Relaxed structures from a DFT study of an O dangling bond (backed by one Si) near the interface of SiO2 on Si(001) under 1.5% biaxial tension

They can include metastable forms and reference structures, such as a clean host or a free molecule. Learned potentials proposed many of the starting structures, and made any amorphous part.

A periodic cell (H5O69Si133, net moment 1 μB), relaxed in HSE06:
207
Lattice="11.0519 0 0 0 11.0519 0 0.5807 0.1501 29.684" pbc="T T T"
O 2.858 8.309 0.188
O 8.435 2.745 0.3
Si 4.459 4.18 0.639
Si 1.698 7.206 0.623
Si 3.981 9.441 0.65
Si 1.317 1.276 0.72
Si 9.304 9.248 0.739
Si 7.349 1.598 0.791
Si 7.592 7.501 0.79
Si 9.548 3.819 0.889
Si 2.88 5.505 1.856
Si 5.672 8.33 1.934
Si 2.86 0.011 1.982
Si 5.748 2.816 2.05
Si 8.437 5.6 1.99
Si 0.097 8.323 1.964
Si 8.425 11.009 2.077
Si 0.053 2.639 2.163
Si 4.287 1.4 3.306
Si 1.515 4.14 3.292
Si 4.299 6.871 3.252
Si 1.471 9.696 3.342
Si 7.069 4.225 3.39
Si 9.864 6.888 3.36
Si 6.954 9.71 3.38
Si 9.78 1.278 3.493
Si 2.9 8.273 4.607
Si 5.623 0.04 4.719
Si 2.9 2.776 4.652
Si 8.419 2.775 4.714
Si 0.173 5.509 4.694
Si 5.639 5.551 4.699
Si 8.408 8.29 4.651
Si 0.142 11.007 4.783
Si 1.526 1.394 6.034
Si 7.023 1.411 6.05
Si 9.829 4.135 6.036
Si 4.269 4.153 6.024
Si 1.547 6.908 6.011
Si 7.038 6.926 6.028
Si 4.246 9.664 6.006
Si 9.775 9.636 6.058
Si 8.429 5.523 7.349
Si 0.144 2.758 7.389
Si 5.65 2.787 7.376
Si 2.905 5.535 7.379
Si 5.648 8.31 7.363
Si 11.187 8.263 7.358
Si 2.887 11.05 7.363
Si 8.411 11.061 7.378
Si 4.27 1.394 8.689
Si 9.8 1.381 8.734
Si 1.528 4.142 8.719
Si 7.052 4.156 8.711
Si 4.286 6.923 8.728
Si 9.815 6.886 8.699
Si 1.498 9.667 8.698
Si 7.017 9.693 8.719
Si 11.191 5.51 10.047
Si 8.416 8.274 10.008
Si 5.632 11.096 10.046
Si 2.92 2.766 10.054
Si 8.415 2.774 10.074
Si 5.685 5.537 10.056
Si 2.883 8.311 10.057
Si 11.186 11.037 10.059
Si 1.546 1.369 11.381
Si 6.99 1.418 11.415
Si 4.314 4.151 11.399
Si 9.818 4.152 11.411
Si 1.522 6.885 11.385
Si 7.066 6.917 11.4
Si 9.777 9.636 11.36
Si 4.249 9.733 11.39
Si 11.229 2.749 12.692
Si 2.955 5.539 12.726
Si 11.135 8.222 12.694
Si 5.656 8.345 12.657
Si 8.353 11.008 12.657
Si 5.652 2.817 12.833
Si 8.445 5.537 12.773
Si 2.893 11.087 12.807
Si 9.767 1.334 13.893
Si 1.584 4.124 14.032
Si 4.336 6.998 14.032
Si 1.456 9.588 13.991
Si 6.987 9.668 14.069
Si 4.272 1.437 14.215
Si 7.073 4.221 14.18
Si 9.809 6.894 14.164
Si 11.032 10.912 15.225
Si 8.522 2.712 15.328
Si 11.276 5.461 15.393
Si 2.861 8.287 15.357
Si 8.356 8.304 15.444
Si 5.828 5.841 15.467
Si 5.676 11.066 15.483
Si 3.083 3.04 15.551
O 1.015 0.839 16.032
Si 10.271 3.693 16.568
Si 7.396 1.166 16.702
Si 4.258 4.707 16.667
Si 1.809 6.641 16.702
Si 4.101 9.755 16.688
Si 9.498 9.888 16.681
O 2.348 2.652 17.013
Si 7.001 7.227 17.046
Si 0.834 2.063 17.068
O 3.039 5.681 17.226
O 8.47 11.071 17.211
H 3.201 10.683 17.429
O 5.087 4.053 17.912
H 9.856 4.094 17.927
O 6.868 2.061 17.964
O 1.025 7.277 17.985
O 10.121 9.101 17.982
Si 5.487 8.656 18.174
O 0.394 1.411 18.476
Si 6.406 3.463 18.629
O 7.636 4.534 18.649
O 9.652 6.553 18.727
Si 10.728 7.78 18.713
Si 8.082 6.096 18.904
O 6.104 9.94 19.016
O 4.894 7.639 19.327
Si 11.133 1.247 20.037
O 5.95 3.141 20.129
O 11.155 8.254 20.201
O 9.533 1.178 20.335
O 4.834 0.768 20.541
O 7.825 6.347 20.501
Si 5.799 10.525 20.5
O 0.71 10.887 20.538
O 0.733 2.535 20.76
O 3.373 2.914 20.767
Si 4.697 7.784 20.934
Si 4.858 2.326 20.985
O 1.759 4.989 21.119
O 7.21 11.001 21.105
Si 11.088 9.548 21.168
O 3.175 7.343 21.264
O 5.054 9.328 21.319
Si 8.754 0.232 21.413
Si 1.955 3.387 21.37
O 9.523 9.863 21.451
O 5.665 6.813 21.781
Si 7.137 6.177 21.965
Si 2.442 6.135 22.057
O 7.06 4.622 22.434
O 5.353 2.527 22.509
O 0.791 9.232 22.55
O 8.86 0.967 22.832
O 3.567 5.298 22.858
O 1.804 2.992 22.968
O 1.392 6.753 23.106
O 7.897 7.013 23.128
Si 6.302 3.522 23.369
Si 0.704 8.093 23.692
O 10.227 7.763 24.014
O 7.319 2.58 24.204
Si 8.225 1.238 24.283
O 5.386 4.34 24.416
Si 4.017 5.189 24.399
Si 8.765 7.304 24.465
O 7.358 10.972 24.713
O 4.26 6.678 24.975
O 1.42 8.614 25.027
O 2.813 4.433 25.14
O 9.482 1.516 25.26
O 8.884 5.914 25.304
O 8.147 8.513 25.373
O 5.628 8.92 25.477
H 2.901 10.617 25.486
Si 7.055 9.686 25.67
O 0.821 2.748 25.88
Si 4.711 7.731 26.117
Si 2.241 9.475 26.126
Si 2.101 3.633 26.332
Si 10.386 2.278 26.36
O 9.584 3.657 26.726
Si 9.16 5.232 26.748
O 3.389 8.461 26.723
O 3.234 2.684 26.994
O 5.476 4.151 27.134
O 5.55 6.849 27.209
O 1.211 10.058 27.246
O 7.043 10.329 27.168
O 1.651 4.763 27.39
O 10.379 6.07 27.444
O 10.621 1.159 27.527
O 5.448 1.446 27.483
O 7.773 5.378 27.568
Si 4.674 2.852 27.705
Si 6.178 5.466 27.796
Si 6.252 0.233 28.214
Si 11.284 10.896 28.236
Si 0.614 5.57 28.307
O 10.165 9.883 28.854
O 1.441 6.777 29.005
H 7.889 7.391 29.044
O 5.208 10.342 29.025
O 7.322 0.95 29.185
O 4.477 3.188 29.281
H 2.469 2.348 29.422
O 11.078 4.532 29.381
O 5.889 5.401 29.396
O 1.04 0.322 29.548

A periodic cell (H5O69Si133, charge +1), relaxed in HSE06:
207
Lattice="11.0519 0 0 0 11.0519 0 0.5807 0.1501 29.684" pbc="T T T"
O 2.871 8.313 0.193
O 8.444 2.745 0.325
Si 4.472 4.171 0.587
Si 1.712 7.2 0.583
Si 4 9.444 0.62
Si 1.321 1.265 0.674
Si 9.312 9.243 0.701
Si 7.36 1.592 0.779
Si 7.602 7.491 0.768
Si 9.552 3.828 0.892
Si 2.898 5.496 1.84
Si 0.102 8.316 1.949
Si 5.688 8.321 1.927
Si 5.743 2.808 2.041
Si 8.426 5.599 2.006
Si 2.866 11.06 1.966
Si 0.081 2.632 2.148
Si 8.443 10.994 2.076
Si 4.305 6.864 3.23
Si 4.293 1.388 3.292
Si 1.53 4.138 3.274
Si 9.873 6.886 3.35
Si 1.48 9.689 3.315
Si 7.059 4.215 3.38
Si 6.966 9.7 3.37
Si 9.794 1.278 3.468
Si 2.911 8.263 4.605
Si 5.632 0.028 4.717
Si 2.909 2.765 4.652
Si 8.425 2.763 4.712
Si 0.186 5.498 4.689
Si 5.642 5.547 4.706
Si 8.421 8.28 4.659
Si 0.155 10.993 4.778
Si 1.527 1.389 6.024
Si 7.026 1.402 6.043
Si 4.269 4.15 6.02
Si 9.832 4.132 6.024
Si 1.549 6.903 6.003
Si 7.039 6.923 6.025
Si 4.249 9.659 5.998
Si 9.78 9.636 6.054
Si 0.145 2.748 7.391
Si 5.659 2.776 7.383
Si 2.909 5.525 7.387
Si 8.434 5.513 7.354
Si 0.148 8.254 7.366
Si 5.65 8.303 7.37
Si 2.892 11.039 7.367
Si 8.416 11.052 7.387
Si 4.26 1.396 8.688
Si 9.793 1.383 8.734
Si 1.518 4.141 8.717
Si 7.046 4.159 8.711
Si 4.279 6.925 8.728
Si 9.806 6.888 8.697
Si 1.494 9.669 8.702
Si 7.01 9.693 8.72
Si 8.412 8.27 10.017
Si 2.917 2.762 10.065
Si 8.412 2.769 10.088
Si 5.681 5.534 10.066
Si 11.188 5.504 10.057
Si 2.881 8.306 10.069
Si 11.182 11.034 10.069
Si 5.629 11.091 10.057
Si 1.528 1.377 11.386
Si 6.968 1.432 11.42
Si 4.298 4.16 11.404
Si 9.799 4.162 11.42
Si 1.505 6.89 11.389
Si 7.051 6.923 11.405
Si 9.759 9.645 11.365
Si 4.232 9.74 11.398
Si 11.218 2.749 12.71
Si 2.939 5.543 12.737
Si 11.117 8.222 12.701
Si 5.646 8.346 12.671
Si 8.332 11.01 12.664
Si 5.637 2.825 12.848
Si 8.433 5.541 12.79
Si 2.88 11.091 12.817
Si 9.722 1.357 13.895
Si 1.559 4.143 14.047
Si 4.309 7.009 14.041
Si 1.429 9.598 13.991
Si 6.964 9.679 14.083
Si 4.248 1.451 14.224
Si 7.05 4.236 14.194
Si 9.789 6.906 14.177
Si 11.008 10.931 15.221
Si 8.505 2.73 15.352
Si 11.249 5.466 15.414
Si 2.84 8.304 15.365
Si 5.812 5.86 15.474
Si 8.337 8.313 15.456
Si 5.65 11.074 15.494
Si 3.057 3.044 15.573
O 1.002 0.901 15.947
Si 10.26 3.697 16.601
Si 7.364 1.182 16.722
Si 4.236 4.723 16.69
Si 1.781 6.66 16.718
Si 4.077 9.767 16.699
Si 9.481 9.906 16.709
O 2.329 2.648 17.022
Si 0.815 2.044 17.087
Si 6.987 7.231 17.067
O 3.018 5.702 17.214
O 8.438 11.081 17.201
H 3.166 10.701 17.414
O 5.078 4.073 17.907
H 9.829 4.11 17.948
O 6.834 2.077 17.966
O 0.999 7.306 17.981
O 10.099 9.11 17.987
Si 5.465 8.663 18.191
O 11.388 1.289 18.412
O 7.617 4.54 18.636
Si 6.379 3.473 18.663
O 9.633 6.566 18.712
Si 10.709 7.795 18.742
Si 8.076 6.088 18.931
O 6.087 9.949 18.998
O 4.872 7.631 19.309
Si 11.14 1.248 20.022
O 5.918 3.159 20.146
O 11.133 8.266 20.215
O 9.53 1.148 20.308
O 4.855 0.776 20.526
O 7.828 6.331 20.515
Si 5.79 10.524 20.504
O 0.719 10.884 20.532
O 0.746 2.568 20.605
O 3.343 2.888 20.771
Si 4.657 7.776 20.928
Si 4.812 2.33 21.008
O 7.224 10.942 21.091
O 1.752 4.938 21.152
O 3.144 7.312 21.227
Si 11.107 9.565 21.196
O 5.014 9.326 21.287
Si 8.757 0.23 21.41
Si 1.915 3.304 21.509
O 9.548 9.875 21.508
O 5.67 6.842 21.757
Si 2.437 6.083 22.048
Si 7.119 6.181 21.981
O 5.38 2.495 22.513
O 7.026 4.636 22.463
O 0.828 9.222 22.558
O 8.822 1.01 22.807
O 3.639 5.369 22.85
O 1.843 2.943 23.018
O 1.418 6.739 23.12
O 7.894 7.025 23.128
Si 6.28 3.511 23.386
Si 0.731 8.073 23.689
O 10.244 7.759 24.005
O 7.317 2.599 24.239
Si 8.226 1.26 24.271
O 5.352 4.299 24.447
Si 4.024 5.213 24.387
Si 8.783 7.309 24.449
O 7.377 10.983 24.716
O 4.348 6.694 24.97
O 1.424 8.594 25.044
O 9.493 1.514 25.248
O 2.8 4.581 25.204
O 8.889 5.916 25.294
O 8.172 8.515 25.373
O 5.653 8.949 25.504
H 2.916 10.609 25.477
Si 7.09 9.694 25.66
O 0.842 2.747 25.875
Si 4.747 7.742 26.116
Si 2.264 9.461 26.112
Si 10.409 2.278 26.324
Si 2.122 3.639 26.29
O 9.603 3.652 26.727
Si 9.187 5.227 26.721
O 3.415 8.457 26.73
O 3.286 2.688 26.918
O 5.538 4.154 27.137
O 5.583 6.868 27.234
O 7.094 10.328 27.174
O 1.246 10.046 27.26
O 10.421 6.06 27.41
O 10.64 1.158 27.513
O 5.483 1.45 27.478
O 1.671 4.665 27.468
O 7.821 5.395 27.586
Si 4.703 2.86 27.651
Si 6.223 5.48 27.781
Si 6.282 0.231 28.186
Si 11.296 10.893 28.201
Si 0.636 5.555 28.285
O 10.169 9.878 28.833
O 1.47 6.776 28.976
H 7.897 7.366 29.029
O 5.235 10.346 29.017
O 7.338 0.94 29.194
O 4.476 3.19 29.242
H 2.488 2.319 29.37
O 11.063 4.602 29.427
O 5.924 5.399 29.396
O 1.017 0.305 29.557

A periodic cell (H11O138Si266, net moment 1 μB), relaxed in HSE06:
415
Lattice="11.0519 11.0519 0 -11.0519 11.0519 0 0.5807 0.1501 29.684" pbc="T T T"
O -8.192 8.311 0.188
O 2.86 8.312 0.186
O -2.612 2.744 0.302
O -2.601 13.79 0.289
Si 1.701 7.208 0.623
Si 3.986 9.441 0.649
Si -6.591 15.232 0.639
Si 1.701 18.26 0.627
Si -1.745 9.246 0.741
Si -7.068 9.442 0.652
Si -9.733 12.328 0.72
Si 1.323 12.323 0.72
Si 4.471 15.233 0.657
Si -1.746 20.301 0.738
Si -3.458 7.497 0.794
Si -3.692 12.648 0.783
Si 7.355 12.649 0.794
Si -3.457 18.549 0.786
Si -1.499 3.819 0.891
Si -1.483 14.864 0.869
Si 2.884 5.506 1.858
Si -5.377 8.329 1.938
Si 5.677 8.326 1.934
Si 2.885 16.56 1.862
Si -2.614 5.597 1.996
Si 0.098 8.324 1.968
Si -8.188 11.065 1.984
Si 2.866 11.06 1.986
Si -5.296 13.863 2.043
Si -2.603 16.646 1.977
Si 0.097 19.38 1.967
Si -2.62 11.008 2.078
Si 8.431 11.007 2.08
Si 5.755 13.861 2.061
Si 0.062 2.641 2.165
Si 0.066 13.692 2.162
Si 1.52 4.141 3.293
Si -6.75 6.872 3.256
Si 4.303 6.869 3.251
Si -9.578 9.7 3.342
Si 1.474 9.697 3.342
Si 4.29 12.448 3.31
Si -6.758 12.452 3.304
Si 1.521 15.193 3.293
Si -3.981 4.224 3.396
Si -1.184 6.887 3.361
Si -4.094 9.712 3.379
Si 6.957 9.709 3.379
Si -3.976 15.275 3.379
Si -1.184 17.937 3.355
Si -1.265 12.333 3.489
Si 9.786 12.332 3.492
Si -8.15 8.274 4.611
Si 2.903 8.272 4.61
Si -2.628 2.773 4.718
Si 0.176 5.507 4.697
Si -5.411 5.552 4.704
Si -2.641 8.29 4.654
Si -5.426 11.092 4.721
Si 5.626 11.089 4.722
Si -8.147 13.827 4.654
Si -2.629 13.827 4.712
Si 2.902 13.827 4.657
Si -5.405 16.602 4.695
Si 0.176 16.56 4.694
Si -2.641 19.339 4.651
Si 0.144 11.008 4.784
Si 0.144 22.059 4.784
Si -1.218 4.133 6.038
Si -4.012 6.926 6.029
Si 1.55 6.906 6.012
Si -6.803 9.665 6.006
Si 4.249 9.663 6.006
Si -9.524 12.445 6.033
Si 1.527 12.445 6.036
Si -4.026 12.463 6.049
Si -6.776 15.206 6.021
Si -1.22 15.186 6.035
Si 4.272 15.205 6.026
Si -4.011 17.976 6.026
Si 1.549 17.958 6.012
Si -1.274 9.637 6.059
Si 7.026 12.461 6.051
Si -1.273 20.686 6.058
Si 0.147 2.755 7.392
Si -2.621 5.521 7.352
Si 2.91 5.534 7.382
Si -5.403 8.31 7.366
Si 0.138 8.262 7.361
Si 5.65 8.308 7.365
Si -8.164 11.048 7.365
Si 2.889 11.048 7.366
Si -2.64 11.061 7.382
Si 8.413 11.058 7.381
Si -5.399 13.838 7.378
Si 0.144 13.809 7.392
Si 5.653 13.837 7.378
Si -2.621 16.573 7.351
Si 2.907 16.586 7.384
Si 0.137 19.313 7.361
Si 1.53 4.14 8.719
Si -1.236 6.884 8.699
Si 4.288 6.922 8.73
Si -4.034 9.692 8.721
Si 1.499 9.665 8.699
Si 7.019 9.69 8.721
Si -6.783 12.445 8.688
Si -1.251 12.432 8.736
Si 4.271 12.444 8.69
Si 9.801 12.43 8.736
Si -3.999 15.207 8.712
Si 1.528 15.193 8.721
Si 7.053 15.206 8.712
Si -1.236 17.936 8.701
Si 4.287 17.974 8.73
Si 1.499 20.716 8.7
Si 0.141 5.507 10.05
Si -2.635 8.271 10.011
Si 8.417 8.271 10.013
Si -5.423 11.095 10.048
Si 2.884 8.31 10.061
Si 0.135 11.035 10.063
Si 5.633 11.095 10.05
Si -8.131 13.815 10.059
Si -2.637 13.826 10.079
Si 2.92 13.815 10.058
Si 8.415 13.824 10.079
Si -5.365 16.588 10.061
Si 0.139 16.561 10.053
Si 5.686 16.587 10.06
Si 2.883 19.36 10.064
Si 0.136 22.086 10.063
Si 4.315 4.149 11.402
Si -1.235 4.15 11.414
Si -3.986 6.914 11.402
Si 1.523 6.88 11.386
Si 7.066 6.915 11.404
Si -1.275 9.634 11.361
Si 9.778 9.633 11.364
Si -6.804 9.732 11.393
Si 4.249 9.732 11.393
Si -9.507 12.418 11.383
Si 1.545 12.418 11.384
Si -4.068 12.472 11.414
Si 6.988 12.47 11.42
Si -1.235 15.203 11.416
Si 4.314 15.199 11.402
Si 1.522 17.933 11.393
Si 0.175 2.745 12.697
Si 2.955 5.534 12.732
Si 0.082 8.216 12.695
Si -5.398 8.341 12.662
Si 5.654 8.344 12.663
Si -2.707 11.005 12.652
Si 8.353 11.006 12.661
Si 0.174 13.796 12.697
Si 2.953 16.581 12.736
Si 0.083 19.273 12.703
Si -2.607 5.534 12.779
Si -8.161 11.085 12.811
Si 2.892 11.085 12.811
Si -5.402 13.869 12.841
Si 5.649 13.867 12.843
Si -2.607 16.587 12.781
Si -1.297 12.381 13.885
Si 9.765 12.383 13.898
Si 1.582 4.118 14.039
Si 4.333 6.995 14.035
Si 1.458 9.58 13.987
Si 1.582 15.165 14.046
Si 4.332 18.044 14.034
Si 1.458 20.64 13.997
Si -4.066 9.668 14.069
Si 6.986 9.67 14.072
Si -1.242 6.892 14.166
Si -6.786 12.488 14.22
Si 4.264 12.488 14.225
Si -3.979 15.271 14.186
Si 7.072 15.27 14.185
Si -1.242 17.944 14.169
Si -0.016 10.917 15.209
Si 11.036 10.917 15.233
Si -2.528 13.759 15.331
Si 8.522 13.759 15.335
Si 0.225 5.458 15.399
Si -2.687 8.314 15.449
Si 2.86 8.286 15.363
Si 0.224 16.509 15.403
Si 2.861 19.337 15.363
Si -5.227 5.84 15.474
Si 5.828 5.845 15.474
Si 8.359 8.31 15.451
Si -5.376 11.065 15.487
Si 5.675 11.065 15.491
Si 3.081 3.039 15.563
Si 3.074 14.082 15.578
O 1.04 11.941 15.931
O 1.024 0.859 16.015
Si -0.783 3.694 16.575
Si -0.78 14.741 16.576
Si 4.258 4.712 16.675
Si 1.807 6.642 16.706
Si -6.949 9.754 16.691
Si 4.099 9.756 16.693
Si -1.542 9.903 16.689
Si 9.5 9.895 16.692
Si -3.659 12.219 16.703
Si 7.391 12.221 16.712
Si 4.254 15.76 16.681
Si 1.807 17.694 16.707
O 2.349 2.659 17.029
Si -4.045 7.229 17.047
Si 0.825 13.095 17.045
O 2.339 13.692 17.043
Si 0.835 2.067 17.071
Si 7.002 7.233 17.051
O 3.038 5.683 17.233
O -2.584 11.074 17.213
O 8.469 11.076 17.22
O 3.037 16.737 17.235
H -7.85 10.681 17.431
H 3.194 10.686 17.427
H -1.201 4.094 17.934
O -5.967 15.109 17.921
H -1.198 15.133 17.937
O 5.085 15.112 17.926
O 1.023 7.279 17.988
O -0.931 9.106 17.988
O -4.188 13.117 17.963
O 6.864 13.118 17.973
O 1.024 18.337 17.987
O -0.934 20.158 17.995
Si -5.561 8.656 18.175
Si 5.487 8.661 18.18
O 0.328 12.328 18.378
O 0.394 1.395 18.47
Si -4.645 14.518 18.631
Si 6.401 14.517 18.644
O -3.416 15.59 18.648
O -3.42 4.536 18.665
O -1.4 6.559 18.738
Si -0.323 7.787 18.721
O -1.4 17.608 18.73
Si -0.324 18.835 18.72
Si -2.97 6.099 18.91
Si -2.969 17.151 18.907
O -4.948 9.943 19.014
O 6.099 9.947 19.021
O -6.152 7.638 19.328
O 4.901 7.64 19.334
Si 0.086 1.242 20.033
Si 0.071 12.293 19.966
O -5.095 14.196 20.133
O 5.937 14.191 20.141
O 0.11 8.267 20.204
O 0.104 19.305 20.208
O -1.522 12.233 20.317
O 9.539 12.226 20.337
O -3.23 6.356 20.505
Si -5.251 10.527 20.499
Si 5.801 10.527 20.51
O -10.336 10.885 20.543
O 0.713 10.907 20.533
O -6.214 11.824 20.541
O 0.748 13.633 20.536
O -3.225 17.399 20.504
O 4.836 11.819 20.561
O 0.741 2.535 20.746
O -7.674 13.971 20.769
O 3.356 13.952 20.792
Si -6.357 7.787 20.933
Si 4.703 7.783 20.94
Si -6.189 13.381 20.987
Si 4.84 13.38 21
O 1.759 4.993 21.116
O -3.838 10.998 21.102
O 7.217 10.997 21.108
O 1.758 16.031 21.136
Si 0.046 9.568 21.166
Si 0.043 20.6 21.175
O 3.179 7.344 21.265
O -6.002 9.332 21.315
O 5.063 9.325 21.328
O 3.171 18.392 21.255
Si 1.956 3.39 21.365
Si -2.294 11.294 21.404
Si 8.759 11.284 21.417
Si 1.903 14.407 21.353
O -1.519 9.876 21.454
O 9.533 9.866 21.467
O -5.389 6.824 21.788
O 5.668 6.81 21.787
Si -3.917 6.185 21.968
Si -3.91 17.229 21.969
Si 2.442 6.138 22.055
Si 2.444 17.182 22.052
O -3.996 4.629 22.439
O -3.985 15.675 22.442
O 0.8 9.245 22.548
O -5.696 13.581 22.511
O 5.344 13.587 22.523
O 0.802 20.282 22.556
O -2.201 12.033 22.824
O 8.861 12.028 22.833
O 3.563 5.299 22.858
O 1.66 13.957 22.878
O 3.586 16.383 22.871
O 1.797 2.994 22.962
O 1.391 6.76 23.102
O -3.155 7.018 23.131
O 1.399 17.802 23.112
O -3.147 18.068 23.128
Si -4.748 14.575 23.373
Si 6.304 14.578 23.372
H 2.084 14.426 23.601
Si 0.707 8.103 23.686
Si 0.714 19.143 23.697
O -0.822 7.775 24.01
O -0.816 18.817 24.023
O -3.738 13.631 24.215
O 7.321 13.637 24.208
Si -2.831 12.288 24.278
Si 8.227 12.294 24.283
Si 4.016 5.192 24.398
O -5.668 15.395 24.417
O 5.394 15.398 24.43
Si 4.02 16.234 24.407
Si -2.281 7.309 24.464
Si -2.281 18.361 24.466
O -3.697 10.966 24.705
O 7.359 10.975 24.711
O 4.26 6.681 24.974
O 1.423 8.618 25.024
O 1.433 19.66 25.034
O 2.812 4.436 25.141
O 2.797 15.386 25.064
O 4.212 17.693 25.057
O -2.16 5.92 25.302
O -1.574 12.563 25.26
O 9.482 12.57 25.263
O -2.164 16.97 25.305
O -2.902 8.514 25.375
O 8.151 8.518 25.373
O -5.424 8.896 25.472
O 5.631 8.921 25.476
H -8.153 10.624 25.483
H 2.904 10.621 25.488
Si -4.003 9.68 25.664
Si 7.056 9.689 25.668
O 0.821 2.749 25.88
O 0.823 13.796 25.893
Si -6.346 7.731 26.149
Si 4.712 7.734 26.116
Si -8.809 9.483 26.131
Si 2.242 9.477 26.125
Si 2.101 3.635 26.331
Si 2.1 14.682 26.345
Si -0.666 2.282 26.361
Si -0.673 13.324 26.361
O -1.466 3.662 26.726
Si -1.888 5.237 26.747
O -7.658 8.484 26.746
O 3.391 8.464 26.723
O -1.464 14.71 26.721
Si -1.894 16.285 26.748
O -7.818 13.736 26.993
O 3.235 13.754 27.021
O -5.578 15.204 27.134
O 5.469 15.219 27.148
O -5.496 6.865 27.243
O 5.55 6.851 27.209
O 1.213 10.061 27.245
O -4.022 10.326 27.16
O 7.042 10.335 27.165
O 1.209 21.12 27.245
O 1.668 15.866 27.34
O 1.652 4.762 27.392
O -0.669 6.076 27.444
O -0.432 1.166 27.532
O -0.432 12.209 27.529
O -5.605 12.5 27.486
O 5.449 12.508 27.488
O -0.678 17.124 27.45
O -3.276 5.383 27.566
O -3.28 16.427 27.567
Si -6.38 13.906 27.705
Si 4.682 13.914 27.723
Si -4.875 16.519 27.795
Si 6.186 16.526 27.813
Si 0.232 10.894 28.238
Si 11.282 10.902 28.238
Si -4.8 11.285 28.212
Si 6.254 11.289 28.214
Si 0.616 5.574 28.307
Si 0.62 16.63 28.297
O -0.885 9.879 28.854
O 10.164 9.885 28.852
O 1.446 6.779 29.005
H -3.162 7.386 29.048
O -5.841 10.345 29.028
O 5.209 10.347 29.024
O 1.444 17.828 29.009
H -3.166 18.443 29.04
O -3.721 12 29.176
O 7.325 12.006 29.185
O -6.58 14.244 29.28
O 4.484 14.244 29.298
H 2.471 2.342 29.416
O 0.024 4.537 29.382
H 2.477 13.389 29.417
O 0.055 15.556 29.352
O 5.909 16.448 29.414
O -5.162 16.454 29.396
O -10.017 11.374 29.554
O 1.038 11.373 29.55
